Relaxed surfaces of Ca3Au2In3 (P-62m)

Miller indices refer to the conventional cell with roughly a = 8.0 Å, c = 3.8 Å. A slab's termination, or an adsorbate's site, needn't be the most stable one. Unless it was free, the lattice is the bulk crystal's, which may come from another functional.

A (11-21) slab (6 Au, 9 Ca and 9 In atoms), relaxed in RPBE with the first 12 atoms held:
24
Lattice="8.8975 0 0 -1.776 8.7184 0 0 0 22.1504" pbc="T T F"
In 6.916 8.467 6.493
Ca 1.969 2.41 6.963
In 5.061 3.75 7.299
In 2.664 5.707 7.299
Ca 5.505 0.364 7.515
Ca -0.742 5.467 7.515
Au 7.822 2.365 7.6
Au 0.756 8.137 7.6
In 5.284 6.469 9.074
Ca 0.327 0.4 9.682
In 3.502 1.748 9.92
In 1.013 3.781 9.92
Ca 6.58 3.426 10.304
Ca 2.044 7.131 10.304
Au 6.256 0.369 10.602
Au -0.887 6.204 10.602
In 3.633 4.447 11.682
Ca 5.673 6.945 12.549
In 8.199 1.62 12.743
In -0.049 8.358 12.743
Ca 4.687 1.3 13.034
Ca 0.339 4.852 13.034
Au 6.292 3.921 13.21
Au 2.586 6.948 13.21

A (11-21) slab with C added as an adsorbate (6 Au, 1 C, 9 Ca and 9 In atoms), relaxed in RPBE with the first 15 atoms held:
25
Lattice="8.8975 0 0 -1.776 8.7184 0 0 0 22.1504" pbc="T T F"
Au 6.253 3.881 6.411
Au 2.555 6.902 6.411
Ca 4.678 1.243 6.598
Ca 0.284 4.832 6.598
In 8.175 1.605 6.938
In -0.059 8.33 6.938
Ca 5.653 6.92 7.119
In 3.558 4.356 7.751
Au 6.231 0.366 9.074
Au -0.885 6.178 9.074
Ca 6.473 3.471 9.331
Ca 2.109 7.036 9.331
In 3.502 1.748 9.731
In 1.013 3.781 9.731
Ca 0.327 0.4 9.969
In 5.238 6.412 10.573
Au 8.044 2.844 11.987
C 6.382 7.813 11.992
Au 1.181 8.449 11.987
Ca 5.995 0.386 12.15
Ca -0.818 5.952 12.15
In 5.188 3.8 12.361
In 2.688 5.843 12.361
Ca 2.182 2.671 12.752
In 0.248 0.303 13.469

A (11-21) slab with C added as an adsorbate (6 Au, 1 C, 9 Ca and 9 In atoms), relaxed in RPBE with the first 15 atoms held:
25
Lattice="8.8975 0 0 -1.776 8.7184 0 0 0 22.1504" pbc="T T F"
Au 6.253 3.881 6.411
Au 2.555 6.902 6.411
Ca 4.678 1.243 6.598
Ca 0.284 4.832 6.598
In 8.175 1.605 6.938
In -0.059 8.33 6.938
Ca 5.653 6.92 7.119
In 3.558 4.356 7.751
Au 6.231 0.366 9.074
Au -0.885 6.178 9.074
Ca 6.473 3.471 9.331
Ca 2.109 7.036 9.331
In 3.502 1.748 9.731
In 1.013 3.781 9.731
Ca 0.327 0.4 9.969
In 5.148 6.308 10.359
Au 7.862 2.744 11.965
Ca 5.647 0.428 12.079
Ca -1.011 5.888 12.179
Au 1.251 7.814 12.187
In 2.742 5.522 12.315
In 5.06 3.701 12.388
C -0.649 8.536 12.433
Ca 1.951 2.185 12.656
In 8.345 0.161 13.729

A (11-21) slab (6 Au, 9 Ca and 9 In atoms), relaxed in RPBE with the first 15 atoms held:
24
Lattice="8.8975 0 0 -1.776 8.7184 0 0 0 22.1504" pbc="T T F"
Au 6.253 3.881 6.411
Au 2.555 6.902 6.411
Ca 4.678 1.243 6.598
Ca 0.284 4.832 6.598
In 8.175 1.605 6.938
In -0.059 8.33 6.938
Ca 5.653 6.92 7.119
In 3.558 4.356 7.751
Au 6.231 0.366 9.074
Au -0.885 6.178 9.074
Ca 6.473 3.471 9.331
Ca 2.109 7.036 9.331
In 3.502 1.748 9.731
In 1.013 3.781 9.731
Ca 0.327 0.4 9.969
In 5.252 6.429 10.652
Ca 5.507 0.37 12.138
Au 7.835 2.368 12.072
Ca -0.737 5.47 12.138
Au 0.757 8.15 12.072
In 5.08 3.745 12.389
In 2.655 5.725 12.389
Ca 1.978 2.421 12.694
In 6.929 8.483 13.172
